Relaxed structures: P4/nmm SnO(001) on Cmc21 K2Se3(010)

4 cells of SnO(001) on 1 of K2Se3(010), with [010] along [001]; the film is strained by +0.4% and −0.2% in the plane and +0.5% along its normal. The learned potential PET-MAD placed the film on the substrate, for up to three pairs of terminations. DFT then relaxed up to 6 Å on each side of the interface, with the rest of the substrate held and the rest of the film rigid, and the same atoms of each slab alone.

The interface (20 K, 40 O, 30 Se and 40 Sn atoms), relaxed in r2SCAN+rVV10:
130
Lattice="7.5783 0 0 0 7.6256 0 0 0 64" pbc="T T F"
Se 5.345 3.825 7.615
Se 6.534 1.881 8.256
Se 6.546 5.753 8.279
K 1.597 3.813 8.671
K 4.036 0 9.06
K 0.028 0.011 10.831
K 5.506 3.814 10.862
Se 2.672 1.937 11.4
Se 2.664 5.692 11.392
Se 1.284 3.814 11.946
Se 5.038 0 12.828
Se 6.445 1.866 13.36
Se 6.445 5.759 13.36
K 1.68 0 13.98
K 3.807 3.813 14.148
K 0.018 3.813 15.867
K 5.469 0 16.035
Se 2.656 1.866 16.656
Se 2.656 5.759 16.656
Se 1.249 0 17.187
Se 5.038 3.813 18.009
Se 6.445 1.946 18.54
Se 6.445 5.679 18.54
K 1.68 3.813 19.161
K 3.807 0 19.328
K 0.018 0 21.048
K 5.469 3.813 21.215
Se 2.656 1.946 21.836
Se 2.656 5.679 21.836
Se 1.249 3.813 22.367
Se 5.038 0 23.189
Se 6.445 1.866 23.72
Se 6.445 5.759 23.72
K 1.68 0 24.341
K 3.807 3.813 24.509
K 0.018 3.813 26.228
K 5.469 0 26.396
Se 2.656 1.866 27.017
Se 2.656 5.759 27.017
Se 1.252 0.004 27.555
Se 5.057 3.802 28.314
Se 6.443 1.926 28.884
Se 6.45 5.687 28.886
K 1.648 3.878 29.559
K 3.824 7.568 29.686
K 5.4 3.785 31.415
K 0.29 7.528 31.521
Se 2.775 2.057 31.899
Se 0.76 3.091 32.705
Se 3.203 5.838 32.779
Sn 2.167 0.487 34.51
Sn 5.958 4.431 34.644
Sn 5.991 0.585 34.664
Sn 2.145 4.447 34.715
O 4.05 0.59 35.702
O 2.165 2.6 35.732
O 0.277 4.462 35.737
O 5.94 2.543 35.766
O 4.039 4.401 35.754
O 5.928 6.268 35.791
O 2.128 6.243 35.889
O 0.128 0.582 36.004
Sn 0.266 2.508 36.925
Sn 4.028 2.49 36.881
Sn 4.048 6.321 36.924
Sn 0.234 6.314 37.007
Sn 2.141 0.596 39.476
Sn 5.93 0.596 39.476
Sn 2.141 4.409 39.476
Sn 5.93 4.409 39.476
O 0.246 0.597 40.633
O 4.035 0.597 40.633
O 2.141 2.501 40.621
O 5.93 2.501 40.621
O 0.246 4.41 40.633
O 4.035 4.41 40.633
O 2.141 6.314 40.621
O 5.93 6.314 40.621
Sn 0.246 2.503 41.779
Sn 4.035 2.503 41.779
Sn 0.246 6.315 41.779
Sn 4.035 6.315 41.779
Sn 2.141 0.596 44.27
Sn 5.93 0.596 44.27
Sn 2.141 4.409 44.27
Sn 5.93 4.409 44.27
O 0.246 0.597 45.427
O 4.035 0.597 45.427
O 2.141 2.501 45.416
O 5.93 2.501 45.416
O 0.246 4.41 45.427
O 4.035 4.41 45.427
O 2.141 6.314 45.416
O 5.93 6.314 45.416
Sn 0.246 2.503 46.573
Sn 4.035 2.503 46.573
Sn 0.246 6.315 46.573
Sn 4.035 6.315 46.573
Sn 2.141 0.596 49.064
Sn 5.93 0.596 49.064
Sn 2.141 4.409 49.064
Sn 5.93 4.409 49.064
O 0.246 0.597 50.221
O 4.035 0.597 50.221
O 2.141 2.501 50.21
O 5.93 2.501 50.21
O 0.246 4.41 50.221
O 4.035 4.41 50.221
O 2.141 6.314 50.21
O 5.93 6.314 50.21
Sn 0.246 2.503 51.367
Sn 4.035 2.503 51.367
Sn 0.246 6.315 51.367
Sn 4.035 6.315 51.367
Sn 2.136 0.6 53.96
Sn 5.926 0.6 53.96
Sn 2.136 4.413 53.96
Sn 5.926 4.413 53.96
O 0.241 0.6 55.117
O 4.03 0.6 55.117
O 2.135 2.506 55.105
O 5.924 2.506 55.105
O 0.241 4.413 55.117
O 4.03 4.413 55.117
O 2.135 6.319 55.105
O 5.924 6.319 55.105
Sn 0.241 2.505 56.271
Sn 4.03 2.505 56.271
Sn 0.241 6.318 56.271
Sn 4.03 6.318 56.271

The strained slab of P4/nmm SnO(001) alone (40 O and 40 Sn atoms), relaxed in r2SCAN+rVV10:
80
Lattice="7.5783 0 0 0 7.6256 0 0 0 35.84" pbc="T T F"
Sn 2.155 0.606 7.115
Sn 5.944 0.605 7.115
Sn 2.154 4.418 7.116
Sn 5.944 4.418 7.116
O 0.26 0.605 8.277
O 4.049 0.605 8.277
O 2.155 2.511 8.267
O 5.944 2.511 8.266
O 0.26 4.417 8.279
O 4.049 4.418 8.278
O 2.154 6.325 8.266
O 5.943 6.325 8.266
Sn 0.26 2.511 9.424
Sn 4.049 2.511 9.423
Sn 0.26 6.325 9.423
Sn 4.049 6.325 9.424
Sn 2.158 0.603 11.976
Sn 5.947 0.603 11.976
Sn 2.158 4.416 11.976
Sn 5.947 4.416 11.976
O 0.264 0.604 13.133
O 4.053 0.604 13.133
O 2.158 2.509 13.122
O 5.947 2.509 13.122
O 0.264 4.417 13.133
O 4.053 4.417 13.133
O 2.158 6.321 13.122
O 5.947 6.321 13.122
Sn 0.263 2.51 14.279
Sn 4.053 2.51 14.279
Sn 0.263 6.323 14.279
Sn 4.053 6.323 14.279
Sn 2.158 0.603 16.77
Sn 5.947 0.603 16.77
Sn 2.158 4.416 16.77
Sn 5.947 4.416 16.77
O 0.264 0.604 17.927
O 4.053 0.604 17.927
O 2.158 2.509 17.916
O 5.947 2.509 17.916
O 0.264 4.417 17.927
O 4.053 4.417 17.927
O 2.158 6.321 17.916
O 5.947 6.321 17.916
Sn 0.263 2.51 19.073
Sn 4.053 2.51 19.073
Sn 0.263 6.323 19.073
Sn 4.053 6.323 19.073
Sn 2.158 0.603 21.564
Sn 5.947 0.603 21.564
Sn 2.158 4.416 21.564
Sn 5.947 4.416 21.564
O 0.264 0.604 22.721
O 4.053 0.604 22.721
O 2.158 2.509 22.71
O 5.947 2.509 22.71
O 0.264 4.417 22.721
O 4.053 4.417 22.721
O 2.158 6.321 22.71
O 5.947 6.321 22.71
Sn 0.263 2.51 23.867
Sn 4.053 2.51 23.867
Sn 0.263 6.323 23.867
Sn 4.053 6.323 23.867
Sn 2.154 0.607 26.46
Sn 5.943 0.607 26.46
Sn 2.154 4.42 26.46
Sn 5.943 4.42 26.46
O 0.258 0.607 27.617
O 4.047 0.607 27.617
O 2.152 2.514 27.605
O 5.941 2.514 27.605
O 0.258 4.42 27.617
O 4.047 4.42 27.617
O 2.152 6.327 27.605
O 5.941 6.327 27.605
Sn 0.259 2.513 28.772
Sn 4.048 2.513 28.772
Sn 0.259 6.326 28.772
Sn 4.048 6.326 28.772

The interface (20 K, 40 O, 30 Se and 40 Sn atoms), relaxed in r2SCAN+rVV10:
130
Lattice="7.5783 0 0 0 7.6256 0 0 0 64" pbc="T T F"
K 0.161 3.813 7.64
K 5.299 7.622 7.694
Se 2.682 1.891 8.191
Se 2.674 5.745 8.203
Se 1.299 0.01 8.7
Se 5.039 3.814 9.582
Se 6.448 1.935 10.093
Se 6.443 5.692 10.101
K 1.735 3.814 10.783
K 3.77 0.004 10.938
K 0.018 0 12.64
K 5.469 3.813 12.808
Se 2.656 1.946 13.429
Se 2.656 5.679 13.429
Se 1.249 3.813 13.96
Se 5.038 0 14.782
Se 6.445 1.866 15.313
Se 6.445 5.759 15.313
K 1.68 0 15.934
K 3.807 3.813 16.101
K 0.018 3.813 17.821
K 5.469 0 17.988
Se 2.656 1.866 18.609
Se 2.656 5.759 18.609
Se 1.249 0 19.14
Se 5.038 3.813 19.962
Se 6.445 1.946 20.493
Se 6.445 5.679 20.493
K 1.68 3.813 21.114
K 3.807 0 21.282
K 0.018 0 23.001
K 5.469 3.813 23.169
Se 2.656 1.946 23.789
Se 2.656 5.679 23.789
Se 1.249 3.813 24.321
Se 5.038 0 25.142
Se 6.445 1.866 25.674
Se 6.445 5.759 25.674
K 1.68 0 26.294
K 3.807 3.813 26.462
K 7.512 3.819 28.213
K 5.537 0.006 28.371
Se 2.652 1.868 28.929
Se 2.653 5.773 28.933
Se 1.233 0.008 29.481
Se 5.108 3.83 30.539
Se 6.478 1.939 31.033
Se 6.483 5.716 31.038
K 1.58 3.817 31.276
K 3.846 0.011 31.442
Sn 5.555 3.885 34.615
Sn 1.793 0.073 34.695
Sn 5.55 0.071 34.66
Sn 1.79 3.886 34.733
O 7.464 0.071 35.773
O 1.775 1.973 35.828
O 5.558 1.973 35.817
O 7.466 3.885 35.822
O 1.775 5.797 35.827
O 5.558 5.795 35.819
O 3.651 0.072 35.884
O 3.652 3.885 35.864
Sn 3.683 1.979 36.997
Sn 7.44 1.976 36.959
Sn 3.683 5.791 36.997
Sn 7.44 5.792 36.96
Sn 1.772 0.073 39.475
Sn 5.561 0.073 39.475
Sn 1.772 3.885 39.475
Sn 5.561 3.885 39.475
O 3.667 0.074 40.632
O 7.456 0.074 40.632
O 1.772 1.978 40.621
O 5.561 1.978 40.621
O 3.667 3.887 40.632
O 7.456 3.887 40.632
O 1.772 5.791 40.621
O 5.561 5.791 40.621
Sn 3.667 1.98 41.778
Sn 7.456 1.98 41.778
Sn 3.667 5.792 41.778
Sn 7.456 5.792 41.778
Sn 1.772 0.073 44.269
Sn 5.561 0.073 44.269
Sn 1.772 3.885 44.269
Sn 5.561 3.885 44.269
O 3.667 0.074 45.426
O 7.456 0.074 45.426
O 1.772 1.978 45.415
O 5.561 1.978 45.415
O 3.667 3.887 45.426
O 7.456 3.887 45.426
O 1.772 5.791 45.415
O 5.561 5.791 45.415
Sn 3.667 1.98 46.572
Sn 7.456 1.98 46.572
Sn 3.667 5.792 46.572
Sn 7.456 5.792 46.572
Sn 1.772 0.073 49.063
Sn 5.561 0.073 49.063
Sn 1.772 3.885 49.063
Sn 5.561 3.885 49.063
O 3.667 0.074 50.221
O 7.456 0.074 50.221
O 1.772 1.978 50.209
O 5.561 1.978 50.209
O 3.667 3.887 50.221
O 7.456 3.887 50.221
O 1.772 5.791 50.209
O 5.561 5.791 50.209
Sn 3.667 1.98 51.366
Sn 7.456 1.98 51.366
Sn 3.667 5.792 51.366
Sn 7.456 5.792 51.366
Sn 1.768 0.077 53.959
Sn 5.557 0.077 53.959
Sn 1.768 3.89 53.959
Sn 5.557 3.89 53.959
O 3.661 0.077 55.116
O 7.45 0.077 55.116
O 1.766 1.983 55.105
O 5.555 1.983 55.105
O 3.661 3.89 55.116
O 7.45 3.89 55.116
O 1.766 5.796 55.105
O 5.555 5.796 55.105
Sn 3.662 1.982 56.271
Sn 7.451 1.982 56.271
Sn 3.662 5.795 56.271
Sn 7.451 5.795 56.271
